Relaxed structures from a DFT study of CH3N(C)CH3 adsorbed on Ru(0001)

They can include metastable forms and reference structures, such as a clean host or a free molecule. Learned potentials proposed many of the starting structures, and made any amorphous part.

A slab (C3H6NRu64), relaxed in rev-vdW-DF2 with the first 32 atoms held:
74
Lattice="10.8425 0 0 -5.4212 9.3898 0 0 0 25" pbc="T T F"
Ru 0 1.565 6
Ru 2.711 1.565 6
Ru 5.421 1.565 6
Ru 8.132 1.565 6
Ru -1.355 3.912 6
Ru 1.355 3.912 6
Ru 4.066 3.912 6
Ru 6.777 3.912 6
Ru -2.711 6.26 6
Ru 0 6.26 6
Ru 2.711 6.26 6
Ru 5.421 6.26 6
Ru -4.066 8.607 6
Ru -1.355 8.607 6
Ru 1.355 8.607 6
Ru 4.066 8.607 6
Ru 1.355 0.783 8.138
Ru 4.066 0.783 8.138
Ru 6.777 0.783 8.138
Ru 9.487 0.783 8.138
Ru 0 3.13 8.138
Ru 2.711 3.13 8.138
Ru 5.421 3.13 8.138
Ru 8.132 3.13 8.138
Ru -1.355 5.477 8.138
Ru 1.355 5.477 8.138
Ru 4.066 5.477 8.138
Ru 6.777 5.477 8.138
Ru -2.711 7.825 8.138
Ru 0 7.825 8.138
Ru 2.711 7.825 8.138
Ru 5.421 7.825 8.138
Ru 0.011 1.564 10.255
Ru 2.713 1.565 10.272
Ru 5.43 1.562 10.27
Ru 8.145 1.562 10.281
Ru -1.343 3.907 10.26
Ru 1.359 3.905 10.27
Ru 4.083 3.914 10.269
Ru 6.776 3.909 10.269
Ru -2.705 6.253 10.265
Ru 0.006 6.256 10.266
Ru 2.717 6.257 10.269
Ru 5.426 6.252 10.268
Ru -4.061 8.606 10.262
Ru -1.349 8.604 10.266
Ru 1.362 8.605 10.268
Ru 4.075 8.609 10.28
Ru 4.051 0.78 12.333
Ru 6.781 0.782 12.334
Ru 2.748 3.15 12.33
Ru 5.427 3.118 12.334
Ru 8.102 3.143 12.327
Ru -1.348 5.46 12.331
Ru 1.349 5.462 12.335
Ru 4.065 5.483 12.332
Ru 6.788 5.482 12.33
Ru -2.717 7.836 12.329
Ru 0 7.821 12.329
Ru 2.714 7.823 12.333
Ru 5.421 7.783 12.328
Ru 1.41 0.747 12.403
Ru 9.434 0.748 12.39
Ru -0.001 3.192 12.41
C 0.087 1.61 13.655
N -0.226 1.427 14.958
H -1.41 3.154 15.06
H -4.762 8.92 15.053
C 0.369 0.343 15.733
C -0.859 2.488 15.737
H 1.27 0.699 16.263
H -0.095 3.079 16.273
H 9.293 2.042 16.468
H 5.06 9.364 16.467

A slab (C3H6NRu64), relaxed in rev-vdW-DF2 with the first 32 atoms held:
74
Lattice="10.8425 0 0 -5.4212 9.3898 0 0 0 25" pbc="T T F"
Ru 0 1.565 6
Ru 2.711 1.565 6
Ru 5.421 1.565 6
Ru 8.132 1.565 6
Ru -1.355 3.912 6
Ru 1.355 3.912 6
Ru 4.066 3.912 6
Ru 6.777 3.912 6
Ru -2.711 6.26 6
Ru 0 6.26 6
Ru 2.711 6.26 6
Ru 5.421 6.26 6
Ru -4.066 8.607 6
Ru -1.355 8.607 6
Ru 1.355 8.607 6
Ru 4.066 8.607 6
Ru 1.355 0.783 8.138
Ru 4.066 0.783 8.138
Ru 6.777 0.783 8.138
Ru 9.487 0.783 8.138
Ru 0 3.13 8.138
Ru 2.711 3.13 8.138
Ru 5.421 3.13 8.138
Ru 8.132 3.13 8.138
Ru -1.355 5.477 8.138
Ru 1.355 5.477 8.138
Ru 4.066 5.477 8.138
Ru 6.777 5.477 8.138
Ru -2.711 7.825 8.138
Ru 0 7.825 8.138
Ru 2.711 7.825 8.138
Ru 5.421 7.825 8.138
Ru 4.081 8.607 10.244
Ru 0.002 1.558 10.27
Ru 2.728 1.567 10.268
Ru 5.421 1.563 10.27
Ru 8.15 1.557 10.267
Ru -1.351 3.908 10.266
Ru 1.361 3.911 10.271
Ru 4.072 3.905 10.268
Ru 6.782 3.906 10.266
Ru -2.706 6.256 10.268
Ru 0.006 6.257 10.267
Ru 2.712 6.259 10.282
Ru 5.426 6.265 10.269
Ru -4.066 8.607 10.273
Ru -1.344 8.603 10.271
Ru 1.362 8.599 10.283
Ru 1.398 0.806 12.327
Ru 4.073 0.773 12.332
Ru 6.738 0.803 12.321
Ru -0.005 3.118 12.336
Ru 2.712 3.136 12.33
Ru 5.433 3.137 12.33
Ru 8.141 3.111 12.333
Ru 4.067 5.425 12.324
Ru -1.355 5.474 12.33
Ru 1.344 5.457 12.334
Ru 6.768 5.49 12.332
Ru -2.722 7.825 12.334
Ru -0.019 7.82 12.335
Ru 9.489 0.867 12.413
Ru 2.649 7.786 12.4
Ru 5.495 7.779 12.408
C 4.123 8.636 13.586
N 3.287 8.156 14.599
H 7.659 0.592 14.785
H 4.328 6.327 14.786
C 3.716 6.998 15.405
C 2.502 9.111 15.404
H 2.826 6.462 15.763
H 1.587 8.617 15.757
H 8.525 0.061 16.264
H 4.316 7.347 16.263

A slab (C3H6NRu64), relaxed in rev-vdW-DF2 with the first 32 atoms held:
74
Lattice="10.8425 0 0 -5.4212 9.3898 0 0 0 25" pbc="T T F"
Ru 0 1.565 6
Ru 2.711 1.565 6
Ru 5.421 1.565 6
Ru 8.132 1.565 6
Ru -1.355 3.912 6
Ru 1.355 3.912 6
Ru 4.066 3.912 6
Ru 6.777 3.912 6
Ru -2.711 6.26 6
Ru 0 6.26 6
Ru 2.711 6.26 6
Ru 5.421 6.26 6
Ru -4.066 8.607 6
Ru -1.355 8.607 6
Ru 1.355 8.607 6
Ru 4.066 8.607 6
Ru 1.355 0.783 8.138
Ru 4.066 0.783 8.138
Ru 6.777 0.783 8.138
Ru 9.487 0.783 8.138
Ru 0 3.13 8.138
Ru 2.711 3.13 8.138
Ru 5.421 3.13 8.138
Ru 8.132 3.13 8.138
Ru -1.355 5.477 8.138
Ru 1.355 5.477 8.138
Ru 4.066 5.477 8.138
Ru 6.777 5.477 8.138
Ru -2.711 7.825 8.138
Ru 0 7.825 8.138
Ru 2.711 7.825 8.138
Ru 5.421 7.825 8.138
Ru 0.015 6.26 10.244
Ru 0.006 1.558 10.268
Ru 2.716 1.558 10.266
Ru 5.426 1.561 10.266
Ru 8.137 1.564 10.271
Ru -1.354 3.912 10.283
Ru 1.36 3.918 10.269
Ru 4.071 3.908 10.267
Ru 6.782 3.91 10.267
Ru -2.703 6.252 10.284
Ru 2.71 6.26 10.272
Ru 5.432 6.255 10.271
Ru -4.066 8.606 10.27
Ru -1.337 8.6 10.267
Ru 1.357 8.601 10.27
Ru 4.084 8.609 10.267
Ru 1.368 0.789 12.33
Ru 4.075 0.764 12.333
Ru 6.771 0.771 12.336
Ru 9.489 0.788 12.33
Ru 0.001 3.077 12.323
Ru 2.702 3.142 12.332
Ru 5.421 3.127 12.33
Ru 8.121 3.109 12.334
Ru 4.055 5.478 12.334
Ru 6.758 5.473 12.335
Ru -2.749 7.845 12.321
Ru 2.753 7.849 12.327
Ru 5.429 7.815 12.332
Ru -1.417 5.439 12.402
Ru 1.43 5.431 12.408
Ru 0.001 7.91 12.413
C 0.059 6.29 13.585
N -0.769 5.814 14.605
H 0.284 3.993 14.79
H -1.818 7.638 14.788
C -0.336 4.656 15.41
C -1.554 6.769 15.408
H -1.223 4.114 15.763
H -2.468 6.273 15.761
H 0.26 5.007 16.27
H -0.953 7.109 16.268

A slab (C3H6NRu64), relaxed in rev-vdW-DF2 with the first 32 atoms held:
74
Lattice="10.8425 0 0 -5.4212 9.3898 0 0 0 25" pbc="T T F"
Ru 0 1.565 6
Ru 2.711 1.565 6
Ru 5.421 1.565 6
Ru 8.132 1.565 6
Ru -1.355 3.912 6
Ru 1.355 3.912 6
Ru 4.066 3.912 6
Ru 6.777 3.912 6
Ru -2.711 6.26 6
Ru 0 6.26 6
Ru 2.711 6.26 6
Ru 5.421 6.26 6
Ru -4.066 8.607 6
Ru -1.355 8.607 6
Ru 1.355 8.607 6
Ru 4.066 8.607 6
Ru 1.355 0.783 8.138
Ru 4.066 0.783 8.138
Ru 6.777 0.783 8.138
Ru 9.487 0.783 8.138
Ru 0 3.13 8.138
Ru 2.711 3.13 8.138
Ru 5.421 3.13 8.138
Ru 8.132 3.13 8.138
Ru -1.355 5.477 8.138
Ru 1.355 5.477 8.138
Ru 4.066 5.477 8.138
Ru 6.777 5.477 8.138
Ru -2.711 7.825 8.138
Ru 0 7.825 8.138
Ru 2.711 7.825 8.138
Ru 5.421 7.825 8.138
Ru 2.726 1.573 10.232
Ru 5.422 6.243 10.232
Ru 0.011 1.56 10.27
Ru 5.431 1.558 10.273
Ru 8.132 1.565 10.274
Ru -1.351 3.907 10.269
Ru 1.363 3.905 10.266
Ru 4.071 3.909 10.27
Ru 6.787 3.908 10.273
Ru -2.711 6.258 10.275
Ru 0.004 6.258 10.266
Ru 2.72 6.257 10.266
Ru -4.06 8.604 10.268
Ru -1.354 8.608 10.275
Ru 1.362 8.606 10.269
Ru 4.075 8.601 10.27
Ru 4.06 0.783 12.328
Ru 6.767 0.778 12.334
Ru 2.702 3.121 12.329
Ru 5.419 3.131 12.333
Ru 8.131 3.141 12.334
Ru 0.002 3.153 12.333
Ru -1.357 5.48 12.331
Ru 1.355 5.477 12.328
Ru 4.07 5.49 12.329
Ru 6.773 5.482 12.328
Ru -2.678 7.806 12.342
Ru -0.003 7.825 12.331
Ru 2.691 7.812 12.333
Ru 1.336 0.794 12.406
Ru 9.474 0.79 12.363
Ru 5.401 7.836 12.406
C -5.128 9.22 13.817
N -5.296 9.316 15.13
H 1.039 1.807 15.22
H 4.362 7.593 15.214
C 0.722 1.012 15.906
C 4.897 8.259 15.902
H 1.601 0.643 16.462
H 5.651 7.675 16.456
H -0.017 1.403 16.621
H 4.191 8.706 16.619
